Relaxed point defects in CdGeIn10Te13Se5 (P1)

Each is one defect in a periodic cell, named by the atoms that it adds and removes. Nearby atoms may have rearranged, and its site needn't be the most stable one. Unless it was free, the lattice is the bulk crystal's, which may come from another functional.

One interstitial Ag atom (AgCd2Ge2In20Se10Te26), relaxed in r2SCAN+rVV10 with the lattice free:
61
Lattice="6.5002 11.188 0.0154 10.712 -1.2517 7.1529 19.3362 -11.1767 0.1225" pbc="T T T"
Ge 21.039 -6.473 0.137
In 10.556 -2.598 0.126
In 8.016 1.043 0.069
In 16.997 0.971 0.13
Ge 14.62 4.639 0.119
In 10.393 4.774 0.107
In 16.815 -6.434 0.163
In 23.47 -2.58 0.233
In 4.129 1.002 0.176
In 20.908 1.054 0.167
Cd 7.997 8.551 0.189
Te 10.533 -5.389 0.749
Te 23.403 -5.455 0.828
Te 17.055 -1.765 0.79
Te 4.116 -1.731 0.774
Se 12.528 -1.12 0.751
Te 10.557 2.026 0.839
Te 14.413 1.967 0.846
Te 7.892 5.788 0.835
Te 16.96 -9.163 0.906
Te 20.903 -9.034 0.91
Te 14.313 -5.404 0.887
Te 7.977 -1.675 0.859
Te 20.884 -1.668 0.935
Se 18.909 2.326 1.106
Se 6.074 2.352 1.071
Te 19.072 -5.195 1.206
Se 25.357 -1.246 1.17
Te 12.625 5.943 1.232
Ag 12.068 -1.276 3.269
In 14.737 -5.055 3.633
In 16.795 -1.669 3.561
In 10.182 2.196 3.614
In 14.773 2.414 3.623
In 16.724 5.84 3.572
In 23.164 -5.343 3.687
In 27.563 -4.99 3.719
In 29.626 -1.632 3.689
In 8.209 -1.318 3.652
In 21.227 -1.315 3.732
In 23.151 2.118 3.729
In 21.148 -8.773 3.779
Te 25.221 -3.6 4.389
Te 18.84 0.087 4.418
Te 25.203 -11.076 4.495
Te 27.153 -7.699 4.516
Te 20.785 -4.008 4.475
Te 12.357 -3.791 4.462
Te 14.484 -0.26 4.488
Te 27.229 -0.301 4.463
Te 20.776 3.447 4.453
Te 12.394 3.798 4.513
Te 14.385 7.183 4.456
Te 18.781 -7.373 4.565
Se 16.836 -3.998 4.603
Se 16.829 3.507 4.59
Se 23.262 -7.699 4.662
Se 29.708 -3.989 4.667
Se 10.227 -0.132 4.737
Se 23.268 -0.203 4.752
Cd 25.199 -3.962 7.21
